Relaxed point defects in Cd2SnO4 (R-3)

Each is one defect in a periodic cell, named by the atoms that it adds and removes. Nearby atoms may have rearranged, and its site needn't be the most stable one. Unless it was free, the lattice is the bulk crystal's, which may come from another functional.

One O vacancy (Cd24O47Sn12, charge +2), loosely relaxed in r2SCAN:
83
Lattice="7.5664 -4.3685 6.4854 -7.5664 -4.3685 6.4854 0 -8.737 -6.4854" pbc="T T T"
Cd -2.111 -11.255 -2.556
Cd 3.188 -9.313 -2.544
Cd -1.028 -5.697 -2.518
Cd 4.419 -12.18 -0.863
Cd -5.126 -10.734 -0.946
O 2.806 -10.476 -0.774
Cd -3.127 -8.161 -0.768
Cd 2.066 -6.272 -0.774
Cd 0.79 -3.327 -0.762
O -2.756 -10.262 -0.737
Cd 1.119 -11.777 -0.628
O -0.071 -5.581 -0.557
O 2.76 -13.142 0.636
O -2.653 -6.448 0.611
O -5.017 -8.783 0.67
O 2.588 -7.827 0.686
O 2.344 -4.283 0.731
O -0.555 -11.855 0.755
Sn -2.514 -11.559 0.783
Sn 3.674 -9.479 0.752
O -4.625 -11.782 0.978
O 4.983 -11.186 1.047
Sn -1.139 -5.278 1.128
O -0.439 -3.291 1.111
O 2.563 -10.654 2.13
O -2.94 -9.996 2.159
Cd -3.354 -7.757 2.291
Cd 2.451 -6.411 2.257
O 4.799 -5.743 2.279
Sn 3.893 -12.274 2.443
Cd 0.787 -11.966 2.435
Sn -5.048 -10.292 2.388
O 4.872 -8.672 2.391
O 0.364 -5.629 2.407
O 4.79 -14.034 2.544
O -7.011 -10.073 2.492
Sn 1.209 -3.63 2.529
O 2.373 -2.03 2.516
O 0.194 -14.237 2.57
O -2.473 -12.993 2.571
O -4.961 -6.046 2.615
O -2.361 -4.565 2.708
Sn 5.047 -7.025 3.732
O -4.789 -11.583 3.901
O 2.539 -4.603 3.916
O -4.644 -3.318 3.922
O -2.113 -15.592 4.019
O 2.487 -12.927 3.989
O 4.77 -11.261 3.988
Cd -2.435 -11.062 4.035
Cd 3.086 -9.649 4.02
O -4.993 -8.723 3.96
O -0.049 -3.249 4.039
Sn -1.125 -13.891 4.08
Sn -3.91 -5.155 4.092
O 6.848 -7.661 4.163
O 3.08 -7.462 4.223
O -2.653 -6.892 4.227
O -0.371 -11.914 4.321
Cd -0.823 -5.518 4.342
O 4.754 -5.711 5.34
O 0.386 -14.229 5.497
O -5.032 -6.28 5.484
Sn 2.602 -5.961 5.632
Sn 1.194 -12.27 5.707
O 2.011 -10.47 5.659
O -3.027 -9.808 5.679
Sn -3.721 -7.965 5.658
O -2.437 -13.191 5.778
O 0.637 -6.003 5.831
O -2.688 -4.425 5.792
Cd -1.998 -11.149 6.995
O 3.152 -7.26 7.127
O -2.72 -7.041 7.141
O -0.048 -11.939 7.272
Cd 2.93 -9.385 7.262
Cd 5.31 -6.472 7.33
Cd -1.026 -5.681 7.282
Cd -0.828 -14.191 7.359
Cd -4.348 -5.29 7.358
Cd 2.213 -6.27 8.898
Cd -3.203 -7.992 9.017
Cd 0.999 -11.892 9.153

One Cd vacancy (Cd23O48Sn12, charge -2), loosely relaxed in r2SCAN:
83
Lattice="7.5664 -4.3685 6.4854 -7.5664 -4.3685 6.4854 0 -8.737 -6.4854" pbc="T T T"
Cd -1.021 -5.849 -2.92
Cd -2.147 -11.213 -2.529
Cd 3.245 -9.347 -2.525
Cd -5.187 -10.736 -0.851
O 0.042 -5.566 -0.893
Cd 0.823 -3.333 -0.934
Cd 4.431 -12.204 -0.822
Cd 1.096 -11.755 -0.714
O 2.811 -10.445 -0.718
O -2.819 -10.263 -0.705
Cd -3.224 -8.111 -0.719
Cd 2.113 -6.303 -0.698
O 2.614 -13.099 0.625
O -5.024 -8.827 0.685
O 2.889 -7.788 0.74
Sn -1.157 -5.21 0.7
O 2.391 -4.281 0.669
O -0.531 -11.673 0.762
Sn -2.517 -11.542 0.833
Sn 3.854 -9.543 0.794
O -2.19 -6.879 0.779
O -4.645 -11.796 1.033
O -0.343 -3.252 0.998
O 5.011 -11.247 1.064
O 0.342 -5.589 2.144
O 2.618 -10.617 2.166
O -2.954 -10.038 2.24
O 4.801 -14.123 2.443
Sn 3.891 -12.353 2.397
Cd 0.821 -12.002 2.41
Sn -5.074 -10.266 2.421
O -6.959 -9.75 2.357
Cd -3.274 -7.795 2.379
Cd 2.422 -6.47 2.365
Sn 1.164 -3.619 2.404
O 4.693 -5.907 2.537
O 2.308 -1.998 2.511
O 0.051 -14.282 2.577
O -2.479 -12.947 2.557
O 4.91 -8.747 2.645
O -4.867 -6.074 2.552
O -2.439 -4.503 2.59
O 2.459 -13.04 3.776
O -4.868 -11.605 3.916
O 4.885 -11.483 3.934
O 2.428 -4.561 3.893
O -2.267 -15.514 4.012
O -4.859 -8.711 4.01
O -4.715 -3.356 4.023
O -0.089 -3.215 3.95
Cd -2.458 -11.097 4.147
Cd 3.268 -9.69 4.069
Sn 5.04 -7.177 4.081
O 7.003 -7.019 4.08
Cd -0.812 -5.487 4.062
Sn -3.889 -5.157 4.068
Sn -1.138 -13.884 4.175
O -0.328 -11.891 4.305
O 2.907 -7.466 4.307
O -2.592 -6.852 4.299
O 0.382 -14.181 5.524
O -4.971 -6.262 5.478
O 4.57 -5.684 5.476
O -2.469 -13.109 5.698
O 2.481 -10.834 5.683
Sn -3.687 -7.985 5.693
O 0.484 -5.873 5.716
Sn 2.464 -5.941 5.678
Sn 1.102 -12.282 5.823
O -2.876 -9.787 5.785
O -2.669 -4.406 5.846
O 5.044 -8.6 5.855
Cd -2.084 -11.259 7.238
O 0.042 -11.313 7.172
Cd 3.072 -9.37 7.193
O 2.749 -7.239 7.215
O -2.741 -7.077 7.229
Cd -1.087 -5.657 7.23
Cd 5.111 -6.78 7.361
Cd -4.345 -5.295 7.376
Cd 0.962 -11.837 9.047
Cd 2.098 -6.274 9.039
Cd -3.206 -8.139 9.061

One Sn vacancy (Cd24O48Sn11, charge -4), loosely relaxed in r2SCAN:
83
Lattice="7.5664 -4.3685 6.4854 -7.5664 -4.3685 6.4854 0 -8.737 -6.4854" pbc="T T T"
Cd -1.984 -11.008 -2.511
Cd 3.214 -9.339 -2.459
Cd -1.07 -5.887 -2.14
Cd 4.386 -12.319 -0.881
Cd 0.608 -3.182 -0.938
Cd 1.145 -11.985 -0.779
Cd -5.228 -10.785 -0.825
O 2.672 -10.422 -0.665
O -2.893 -10.308 -0.71
Cd -3.278 -8.164 -0.685
Cd 2.102 -6.268 -0.687
O 0.304 -5.284 -0.734
O -0.565 -11.777 0.681
O -5.202 -8.937 0.7
O 2.85 -7.735 0.726
O -2.375 -6.805 0.658
O 2.53 -4.197 0.705
Sn -2.551 -11.588 0.828
Sn 3.691 -9.537 0.806
O 2.549 -13.178 0.857
O 4.943 -11.288 0.987
O -0.147 -2.423 0.982
O -4.681 -11.82 1.095
O -2.922 -10.064 2.186
Sn 1.051 -3.431 2.198
Cd 0.83 -12.096 2.307
O 2.611 -10.647 2.254
O 4.965 -8.731 2.313
Cd 2.389 -6.329 2.332
O 0.529 -5.348 2.279
O 4.571 -14.26 2.42
Sn 3.851 -12.41 2.406
Cd -3.124 -7.756 2.375
O 0.119 -14.332 2.533
Sn -5.088 -10.271 2.457
O -4.786 -5.971 2.501
O 4.643 -5.839 2.493
O -2.47 -13.003 2.576
O -7.07 -10.266 2.624
O 2.477 -2.071 2.585
O -2.568 -4.199 2.912
O -4.798 -8.652 3.798
O 4.88 -11.573 3.898
Cd -0.837 -5.391 3.926
O -0.007 -3.046 3.892
O -2.22 -15.6 4.014
O 2.416 -13.029 4.005
O -4.713 -11.572 3.974
Sn 5.062 -7.154 3.965
Sn -1.169 -13.935 4.054
Cd -2.419 -11.085 4.1
Cd 3.255 -9.663 4.14
Sn -3.978 -5.064 4.111
O -5.233 -3.514 4.139
O -0.336 -11.94 4.217
O 2.874 -7.427 4.165
O -2.596 -6.771 4.307
O 2.651 -4.454 4.347
O 5.045 -8.689 5.28
O 0.253 -14.252 5.533
O -5.025 -6.292 5.452
O 4.684 -5.835 5.571
O -2.477 -13.219 5.703
Sn 1.139 -12.304 5.667
O -2.777 -9.697 5.691
Sn -3.702 -7.932 5.656
Sn 2.541 -6.045 5.693
O 0.529 -5.833 5.65
O 2.249 -10.675 5.759
O -2.802 -4.408 5.92
Cd 3.711 -9.527 7.145
O 2.861 -7.418 7.149
Cd -1.037 -5.69 7.143
O -0.129 -11.902 7.188
Cd -2.196 -11.205 7.181
O -2.691 -7.056 7.183
Cd 5.263 -7.071 7.383
Cd -4.399 -5.329 7.369
Cd -0.838 -14.16 7.519
Cd 1.109 -11.663 8.978
Cd -3.316 -8.066 9.019
Cd 2.194 -6.426 8.992
O -0.54 -11.269 10.321

One Sn vacancy (Cd24O48Sn11, charge -3, atomic moments summing to 0.9 μB), loosely relaxed in r2SCAN:
83
Lattice="7.5664 -4.3685 6.4854 -7.5664 -4.3685 6.4854 0 -8.737 -6.4854" pbc="T T T"
Cd -1.991 -11.025 -2.474
Cd 3.228 -9.336 -2.453
Cd -1.144 -5.79 -2.324
Cd 4.373 -12.308 -0.88
Cd 0.643 -3.19 -0.897
Cd 1.14 -11.977 -0.77
Cd -5.217 -10.783 -0.826
O 0.289 -5.425 -0.783
O 2.681 -10.43 -0.667
O -2.899 -10.286 -0.685
Cd -3.271 -8.135 -0.671
Cd 2.247 -6.253 -0.654
O 2.466 -4.174 0.63
O -0.579 -11.775 0.679
O -5.213 -8.941 0.737
O -2.327 -6.789 0.682
O 2.556 -13.18 0.841
Sn -2.563 -11.576 0.847
Sn 3.685 -9.546 0.821
O 2.824 -7.749 0.78
O 4.945 -11.288 0.996
O -0.137 -2.433 0.98
O -4.698 -11.808 1.11
O -2.938 -10.053 2.217
O 0.518 -5.339 2.162
Sn 1.062 -3.416 2.22
Cd 0.817 -12.081 2.308
O 2.597 -10.65 2.258
O 4.97 -8.745 2.322
Sn 3.837 -12.408 2.408
Cd -3.135 -7.769 2.373
Cd 2.389 -6.316 2.374
O 0.106 -14.316 2.511
O 4.575 -14.249 2.455
Sn -5.104 -10.262 2.465
O -4.747 -5.977 2.499
O 4.672 -5.84 2.502
O -2.48 -12.983 2.59
O -7.099 -10.26 2.634
O 2.506 -2.083 2.583
O -2.551 -4.195 2.902
O -4.875 -8.655 3.839
O 4.853 -11.568 3.907
O 7.044 -7.096 3.854
Cd -0.82 -5.422 3.86
O -0.012 -3.084 3.895
O -2.217 -15.587 4.024
Sn -1.162 -13.922 4.046
O 2.404 -13.037 4.005
O -4.748 -11.572 3.98
Sn 5.053 -7.159 3.981
Cd -2.417 -11.089 4.111
Sn -3.963 -5.042 4.11
O -5.229 -3.507 4.132
O -0.333 -11.925 4.224
Cd 3.214 -9.671 4.153
O 2.881 -7.439 4.174
O -2.586 -6.779 4.297
O 2.638 -4.472 4.311
O 5.058 -8.715 5.274
O -5.014 -6.27 5.439
O 0.263 -14.257 5.52
Sn -3.696 -7.908 5.648
O 0.531 -5.832 5.617
O 4.698 -5.825 5.564
O -2.481 -13.206 5.714
Sn 1.148 -12.316 5.659
O -2.883 -9.733 5.716
Sn 2.545 -6.045 5.695
O 2.317 -10.727 5.802
O -2.813 -4.393 5.925
Cd -1.042 -5.672 7.113
O -0.121 -11.901 7.179
Cd -2.178 -11.218 7.192
Cd 3.765 -9.5 7.165
O 2.874 -7.409 7.153
O -2.694 -7.057 7.185
Cd 5.261 -7.002 7.411
Cd -4.417 -5.308 7.364
Cd -0.839 -14.163 7.472
Cd 1.131 -11.625 8.946
Cd -3.279 -8.064 9.023
Cd 2.179 -6.419 8.991

One interstitial O atom (Cd24O49Sn12, charge -2), loosely relaxed in r2SCAN:
85
Lattice="7.5664 -4.3685 6.4854 -7.5664 -4.3685 6.4854 0 -8.737 -6.4854" pbc="T T T"
Cd -1.447 -10.251 -2.444
Cd 2.046 -9.238 -2.448
Cd -0.584 -6.726 -2.442
O 0.008 -8.74 -2.124
Cd 4.406 -12.196 -0.904
Cd -5.193 -10.822 -0.903
Cd 0.786 -3.194 -0.903
O 2.806 -10.489 -0.805
O -2.911 -10.29 -0.803
O 0.112 -5.435 -0.804
Cd 1.116 -11.884 -0.733
Cd -3.281 -8.128 -0.728
Cd 2.166 -6.2 -0.726
O 2.658 -13.082 0.645
O -5.092 -8.876 0.641
O 2.428 -4.261 0.643
Sn -2.495 -11.537 0.725
O -0.516 -11.546 0.677
Sn 3.669 -9.501 0.727
O 2.672 -7.791 0.679
O -2.157 -6.897 0.681
Sn -1.174 -5.178 0.727
O -4.624 -11.804 1.012
O 4.967 -11.212 1.01
O -0.343 -3.199 1.011
O 2.576 -10.603 2.172
O -2.903 -10.039 2.172
O 0.326 -5.576 2.173
O -2.403 -13 2.428
Sn 3.813 -12.317 2.366
Cd 0.74 -11.935 2.374
Sn -5.009 -10.25 2.366
O 4.892 -8.686 2.42
Cd -3.136 -7.781 2.374
Cd 2.394 -6.505 2.376
O -2.493 -4.53 2.422
Sn 1.192 -3.65 2.365
O 0.127 -14.206 2.535
O 4.599 -14.14 2.51
O -6.979 -10.012 2.514
O -4.801 -6.117 2.534
O 4.666 -5.893 2.535
O 2.383 -2.06 2.51
O 2.375 -12.955 3.892
O -4.781 -11.556 3.898
O 4.833 -11.468 3.897
O -4.835 -8.689 3.891
O 2.46 -4.573 3.896
O -0.054 -3.192 3.896
O -1.976 -15.725 4.009
O 7.037 -6.955 4.006
O -5.065 -3.533 4.01
Sn -1.208 -13.915 4.052
Cd -2.536 -11.217 4.089
Cd 3.422 -9.695 4.086
Sn 5.085 -7.193 4.052
Cd -0.885 -5.299 4.088
Sn -3.884 -5.105 4.051
O -0.389 -11.911 4.284
O 2.945 -7.491 4.283
O -2.558 -6.812 4.281
O 0.312 -14.235 5.506
O -4.922 -6.263 5.504
O 4.603 -5.718 5.507
Sn 1.149 -12.304 5.66
O 2.357 -10.722 5.687
O -2.89 -9.784 5.691
Sn -3.663 -7.95 5.66
Sn 2.512 -5.962 5.659
O 0.535 -5.731 5.683
O -2.402 -13.187 5.811
O 5.054 -8.594 5.809
O -2.656 -4.434 5.807
O -0.052 -11.826 7.208
Cd -2.1 -11.135 7.214
Cd 3.121 -9.36 7.211
O 2.704 -7.24 7.208
O -2.651 -7.144 7.208
Cd -1.022 -5.722 7.211
Cd -0.876 -14.081 7.47
Cd 5.064 -6.827 7.471
Cd -4.188 -5.309 7.467
Cd 1.058 -11.84 9.078
Cd -3.213 -8.104 9.078
Cd 2.152 -6.274 9.077

One interstitial Cd atom (Cd25O48Sn12, charge +2), loosely relaxed in r2SCAN:
85
Lattice="7.5664 -4.3685 6.4854 -7.5664 -4.3685 6.4854 0 -8.737 -6.4854" pbc="T T T"
O 1.668 -10.198 -4.095
O -2.095 -9.475 -4.095
O 0.411 -6.575 -4.097
Cd -0.003 -8.747 -4.032
Cd -2.195 -11.194 -2.546
Cd 3.21 -9.43 -2.547
Cd -1.026 -5.627 -2.544
Cd 4.286 -12.189 -0.891
Cd -5.127 -10.749 -0.898
Cd 0.833 -3.319 -0.895
Cd 1.03 -11.838 -0.712
O 2.666 -10.434 -0.7
O -2.794 -10.22 -0.702
Cd -3.188 -8.101 -0.709
Cd 2.151 -6.321 -0.717
O 0.122 -5.594 -0.7
O -5.262 -8.99 0.743
O 2.83 -13.188 0.752
O -0.549 -11.793 0.792
Sn -2.515 -11.518 0.82
Sn 3.649 -9.54 0.821
O 2.898 -7.704 0.796
O -2.365 -6.757 0.799
Sn -1.145 -5.192 0.821
O 2.425 -4.071 0.761
O -4.624 -11.836 0.982
O 4.978 -11.207 0.986
O -0.365 -3.208 0.985
O 2.619 -10.7 2.217
O -3.003 -10.047 2.215
O 0.375 -5.505 2.215
Sn 3.983 -12.386 2.41
Cd 0.864 -12.048 2.408
Sn -5.148 -10.386 2.405
Cd -3.299 -7.853 2.412
Cd 2.424 -6.344 2.407
Sn 1.153 -3.479 2.41
O 0.019 -14.304 2.549
O -4.825 -5.99 2.548
O 4.802 -5.953 2.545
O -2.495 -12.926 2.578
O 4.861 -8.821 2.576
O -2.369 -4.506 2.583
O 2.575 -13.18 3.767
O -5.144 -8.773 3.752
O 2.544 -4.299 3.77
O -4.799 -11.663 3.932
O 4.912 -11.446 3.939
O -0.127 -3.152 3.94
O -2.484 -15.403 3.963
O 7.001 -7.565 3.96
O -4.527 -3.276 3.957
Sn -1.226 -13.864 4.065
Cd -2.464 -11.063 4.104
Cd 3.228 -9.722 4.104
Sn 5.039 -7.252 4.064
Cd -0.775 -5.47 4.103
Sn -3.82 -5.134 4.066
O -0.334 -11.915 4.303
O 2.905 -7.452 4.303
O -2.581 -6.886 4.309
O 0.313 -14.295 5.437
O -4.961 -6.258 5.439
O 4.637 -5.703 5.437
O 2.403 -10.887 5.738
O -3.072 -9.768 5.738
O 0.644 -5.613 5.737
O -2.45 -13.206 5.8
Sn 1.093 -12.359 5.754
O 5.082 -8.64 5.798
Sn -3.669 -7.891 5.77
Sn 2.573 -6.002 5.758
O -2.644 -4.405 5.802
Cd -2.232 -11.265 7.164
Cd 3.29 -9.426 7.166
Cd -1.063 -5.558 7.167
O -0.167 -11.984 7.274
O 2.884 -7.278 7.279
O -2.717 -6.987 7.286
Cd -0.824 -14.214 7.392
Cd 5.143 -6.725 7.393
Cd -4.33 -5.306 7.393
Cd 1.054 -11.635 9.024
Cd -3.031 -8.224 9.034
Cd 1.968 -6.388 9.025

One interstitial Sn atom (Cd24O48Sn13, charge +4), loosely relaxed in r2SCAN:
85
Lattice="7.5664 -4.3685 6.4854 -7.5664 -4.3685 6.4854 0 -8.737 -6.4854" pbc="T T T"
O 1.542 -9.944 -4.418
O -1.817 -9.478 -4.411
O 0.273 -6.794 -4.408
Sn 0.002 -8.738 -3.558
O -0.08 -10.776 -2.667
O 1.809 -7.795 -2.666
O -1.721 -7.651 -2.666
Cd -2.246 -11.245 -2.542
Cd 3.296 -9.435 -2.54
Cd -1.046 -5.542 -2.541
Cd 4.21 -12.126 -0.912
Cd 0.905 -11.663 -0.852
Cd -5.036 -10.697 -0.911
Cd -2.98 -8.063 -0.851
Cd 2.083 -6.498 -0.852
Cd 0.829 -3.401 -0.914
O 2.653 -10.379 -0.645
O -2.744 -10.217 -0.646
O 0.096 -5.626 -0.645
O 2.879 -13.219 0.828
O -0.536 -11.795 0.802
O -5.318 -8.996 0.832
O 2.919 -7.679 0.803
O -2.378 -6.747 0.802
O 2.44 -4.007 0.827
Sn -2.503 -11.497 0.882
Sn 3.642 -9.533 0.885
Sn -1.133 -5.196 0.883
O -4.577 -11.848 0.955
O 4.982 -11.153 0.953
O -0.401 -3.225 0.952
Cd 1.056 -12.134 2.285
O 2.774 -10.773 2.34
O -3.144 -10.126 2.339
Cd -3.466 -7.957 2.287
Cd 2.415 -6.13 2.288
O 0.377 -5.323 2.34
Sn 4.248 -12.447 2.365
Sn -5.332 -10.566 2.366
Sn 1.087 -3.207 2.364
O 0.096 -14.247 2.519
O -4.816 -6.068 2.518
O 4.726 -5.905 2.518
O -2.49 -12.8 2.711
O 4.759 -8.87 2.715
O -2.263 -4.557 2.714
O 3.024 -13.279 3.759
O -5.436 -9.089 3.763
O 2.422 -3.845 3.756
O -2.432 -15.335 3.975
Sn -1.154 -13.796 4.043
O 6.928 -7.553 3.973
Sn 4.954 -7.212 4.042
Sn -3.798 -5.211 4.042
O -4.488 -3.334 3.972
Cd -2.085 -10.844 4.09
Cd 2.875 -9.5 4.093
Cd -0.773 -5.882 4.09
O -0.135 -11.849 4.241
O 2.757 -7.306 4.245
O -2.62 -7.068 4.245
O 0.429 -14.215 5.36
O -4.948 -6.373 5.363
O 4.525 -5.637 5.365
O 2.588 -10.975 5.648
O -3.224 -9.866 5.649
O 0.641 -5.381 5.649
O -2.398 -13.155 5.774
Sn 1.14 -12.309 5.83
O 5.023 -8.614 5.771
Sn -3.655 -7.945 5.831
Sn 2.519 -5.976 5.834
O -2.62 -4.453 5.777
Cd -2.281 -11.249 7.152
Cd 3.316 -9.467 7.152
Cd -1.028 -5.509 7.153
Cd -0.817 -14.218 7.252
O -0.189 -11.918 7.267
O 2.846 -7.321 7.272
O -2.653 -6.987 7.269
Cd 5.152 -6.714 7.255
Cd -4.33 -5.294 7.256
Cd 1.012 -11.677 9.072
Cd -3.047 -8.148 9.074
Cd 2.038 -6.397 9.076

One interstitial Sn atom (Cd24O48Sn13, charge +2), loosely relaxed in r2SCAN:
85
Lattice="7.5664 -4.3685 6.4854 -7.5664 -4.3685 6.4854 0 -8.737 -6.4854" pbc="T T T"
O 0.41 -6.531 -4.139
O 1.713 -10.14 -4.022
Sn 0.428 -8.51 -3.142
Cd -1.063 -5.565 -2.572
Cd -2.182 -11.147 -2.541
Cd 3.416 -9.467 -2.519
Cd 4.295 -12.179 -0.874
Cd -5.117 -10.781 -0.877
Cd 0.809 -3.297 -0.909
Cd 1.038 -11.834 -0.723
O 2.665 -10.408 -0.706
O -2.816 -10.222 -0.662
Cd -3.123 -8.09 -0.733
Cd 2.159 -6.315 -0.75
O 0.119 -5.578 -0.737
O 2.737 -13.138 0.75
O -0.569 -11.788 0.773
Sn -2.527 -11.537 0.838
Sn 3.625 -9.523 0.833
O -5.216 -8.956 0.794
O 2.892 -7.684 0.769
O -2.31 -6.764 0.791
Sn -1.13 -5.171 0.805
O 2.422 -4.048 0.764
O -4.617 -11.836 1.021
O 4.937 -11.171 0.991
O -0.356 -3.192 0.983
O 2.589 -10.662 2.236
O 0.391 -5.481 2.196
O -3.023 -10.074 2.291
O 5.214 -13.897 2.435
Sn 3.949 -12.353 2.435
Cd 0.867 -12.044 2.353
Sn -5.143 -10.354 2.4
Cd -3.284 -7.845 2.381
Cd 2.43 -6.315 2.385
Sn 1.149 -3.442 2.415
O 0.048 -14.291 2.511
O 4.854 -8.776 2.548
O -4.808 -6.027 2.547
O 4.797 -5.93 2.53
O -2.372 -4.521 2.586
O -2.469 -12.863 2.67
O -5.262 -11.881 3.843
O -5.125 -8.826 3.835
O 2.543 -4.265 3.776
O 2.514 -13.106 3.884
O 4.861 -11.366 3.944
O 6.995 -7.533 3.928
O -0.135 -3.167 3.946
O -2.369 -15.444 3.983
O -4.54 -3.293 3.965
Sn -1.148 -13.868 4.064
Cd -2.258 -10.988 4.127
Cd 3.192 -9.683 4.128
Sn 5.027 -7.215 4.06
Cd -0.779 -5.47 4.07
Sn -3.815 -5.143 4.062
O -0.254 -11.915 4.284
O 2.902 -7.422 4.288
O -2.582 -6.91 4.303
O 0.357 -14.305 5.442
O -4.975 -6.269 5.415
O 4.616 -5.67 5.429
O -2.451 -13.18 5.738
Sn 1.185 -12.365 5.714
O -3.124 -9.824 5.719
Sn -3.692 -7.916 5.744
O 0.619 -5.631 5.707
O 2.422 -10.835 5.789
O 5.095 -8.598 5.799
Sn 2.555 -5.98 5.757
O -2.683 -4.424 5.846
Cd -1.063 -5.599 7.141
O -0.138 -12.011 7.216
Cd -2.208 -11.287 7.185
Cd 3.308 -9.383 7.198
Cd -0.837 -14.233 7.346
O 2.871 -7.251 7.271
O -2.729 -7.005 7.261
Cd 5.172 -6.663 7.38
Cd -4.385 -5.321 7.36
Cd 1.054 -11.644 8.983
Cd -3.045 -8.201 9.031
Cd 2.027 -6.34 9.04

One interstitial Sn atom (Cd24O48Sn13, charge +3, atomic moments summing to 0.8 μB), loosely relaxed in r2SCAN:
85
Lattice="7.5664 -4.3685 6.4854 -7.5664 -4.3685 6.4854 0 -8.737 -6.4854" pbc="T T T"
O 0.29 -6.672 -4.296
O 1.546 -10.086 -4.123
O -1.864 -9.361 -4.054
Sn 0.2 -8.602 -3.439
O 2.042 -7.617 -2.683
Cd -1.012 -5.533 -2.596
Cd -2.212 -11.181 -2.538
Cd 3.333 -9.412 -2.49
Cd 4.251 -12.162 -0.886
Cd -5.117 -10.754 -0.891
Cd 0.844 -3.345 -0.92
Cd 2.136 -6.363 -0.8
Cd 0.995 -11.803 -0.743
O 2.64 -10.413 -0.676
O -2.796 -10.223 -0.664
Cd -3.121 -8.089 -0.709
O 0.109 -5.61 -0.731
O 2.879 -13.202 0.848
O -0.567 -11.795 0.81
Sn -2.53 -11.526 0.85
O -5.284 -9.009 0.772
O 2.896 -7.663 0.77
O -2.353 -6.767 0.842
Sn -1.137 -5.202 0.802
O 2.425 -4.034 0.76
Sn 3.605 -9.515 0.855
O -4.632 -11.861 0.992
O 4.94 -11.156 0.971
O -0.369 -3.225 0.955
O 0.388 -5.485 2.205
Cd 0.946 -12.073 2.338
O 2.642 -10.676 2.28
O -3.096 -10.089 2.291
Sn 4.057 -12.346 2.441
Sn -5.234 -10.437 2.365
Cd -3.35 -7.884 2.42
Cd 2.433 -6.301 2.406
Sn 1.128 -3.448 2.391
O 0.037 -14.273 2.517
O 4.793 -5.928 2.549
O 4.838 -8.778 2.574
O -4.816 -6.048 2.579
O -2.356 -4.529 2.62
O -2.519 -12.813 2.701
O 2.551 -4.173 3.718
O 2.664 -13.172 3.815
O -5.289 -8.933 3.751
O -0.148 -3.12 3.919
O -2.439 -15.372 3.991
Sn -1.188 -13.822 4.046
O 4.991 -11.414 3.957
O 6.991 -7.538 3.951
O -4.496 -3.289 3.976
Cd -2.157 -10.876 4.092
Sn 5.029 -7.215 4.079
Cd -0.752 -5.491 4.086
Sn -3.802 -5.157 4.079
Cd 3.261 -9.691 4.163
O -0.221 -11.885 4.258
O 2.898 -7.404 4.325
O -2.571 -6.933 4.328
O 0.35 -14.263 5.395
O -4.948 -6.287 5.435
O 4.635 -5.667 5.46
O -2.469 -13.149 5.746
Sn 1.155 -12.347 5.744
O -3.161 -9.808 5.675
O 0.692 -5.534 5.731
O 2.476 -10.893 5.787
O 5.075 -8.629 5.79
Sn -3.645 -7.889 5.831
Sn 2.597 -6.018 5.839
O -2.662 -4.424 5.853
Cd -1.039 -5.555 7.134
O -0.174 -11.959 7.214
Cd -2.265 -11.26 7.173
Cd 3.329 -9.42 7.227
Cd -0.881 -14.174 7.286
O -2.701 -6.966 7.328
O 2.964 -7.267 7.353
Cd 5.228 -6.631 7.419
Cd -4.378 -5.321 7.388
Cd 1.026 -11.643 8.988
Cd -3.003 -8.197 9.085
Cd 1.995 -6.362 9.077

O in place of one Cd atom (Cd23O49Sn12, charge +2), loosely relaxed in r2SCAN:
84
Lattice="7.5664 -4.3685 6.4854 -7.5664 -4.3685 6.4854 0 -8.737 -6.4854" pbc="T T T"
Cd -2.117 -11.141 -2.614
Cd 3.162 -9.361 -2.583
O -1.533 -7.131 -2.235
O -0.947 -6.003 -2.023
Cd 4.431 -12.192 -0.897
Cd -5.167 -10.761 -0.893
O -0.167 -6.013 -0.87
O 2.786 -10.492 -0.772
O -2.8 -10.228 -0.778
Cd -3.257 -8.121 -0.823
Cd 0.718 -2.919 -0.813
Cd 1.038 -11.75 -0.748
Cd 2.196 -6.229 -0.74
O 2.226 -4.257 0.445
O 2.618 -13.114 0.579
O -0.542 -11.76 0.749
Sn -2.505 -11.514 0.749
O -5.059 -8.898 0.664
O 2.528 -7.866 0.694
O -2.469 -6.728 0.659
Sn 3.64 -9.503 0.78
Sn -1.347 -5.105 0.845
O -4.61 -11.801 1.013
O -0.414 -3.224 1.013
O 4.937 -11.219 1.056
O 0.258 -5.607 2.053
Sn 3.751 -12.486 2.175
O 2.587 -10.714 2.199
O -2.91 -10.021 2.162
O 5.092 -13.91 2.397
Sn -5.012 -10.298 2.406
Cd -3.24 -7.786 2.35
Cd 2.33 -6.564 2.365
Sn 1.133 -3.66 2.378
Cd 0.739 -11.942 2.456
O 4.775 -8.793 2.533
O -4.858 -6.039 2.528
O 4.603 -5.955 2.493
O 2.335 -2.086 2.453
O 0.06 -14.179 2.612
O -6.929 -9.858 2.629
O -2.432 -4.475 2.555
O -2.469 -12.91 2.676
O 2.678 -13.04 3.846
O 2.36 -4.655 3.812
O -4.8 -11.596 3.935
O -4.775 -8.693 3.901
O -0.118 -3.272 3.922
O -2.294 -15.499 3.96
Cd 3.214 -9.675 4.029
Sn 5.031 -7.229 4.025
Sn -3.858 -5.122 4.04
O -4.638 -3.302 3.961
Cd -2.413 -11.029 4.086
O 6.981 -6.992 4.054
Cd -0.77 -5.521 4.1
Sn -1.208 -13.86 4.176
O 2.893 -7.517 4.296
O -2.587 -6.819 4.26
O -0.309 -11.895 4.394
O -4.962 -6.2 5.432
O 4.536 -5.669 5.391
O 0.312 -14.232 5.59
O 2.468 -10.84 5.649
Sn -3.717 -7.95 5.634
Sn 2.46 -5.974 5.621
O -2.93 -9.783 5.745
Sn 1.126 -12.308 5.845
O 5.066 -8.569 5.817
O 0.495 -5.898 5.774
O -2.67 -4.4 5.834
O -2.407 -13.18 5.915
Cd -2.061 -11.128 7.201
Cd 3.057 -9.351 7.163
O 2.824 -7.205 7.217
O -2.771 -7.098 7.206
O -0.051 -11.811 7.349
Cd 5.093 -6.64 7.313
Cd -1.114 -5.658 7.251
Cd -4.321 -5.296 7.366
Cd -0.9 -14.167 7.673
Cd -3.235 -8.173 9.037
Cd 1.899 -6.452 9.002
Cd 1.072 -11.875 9.211
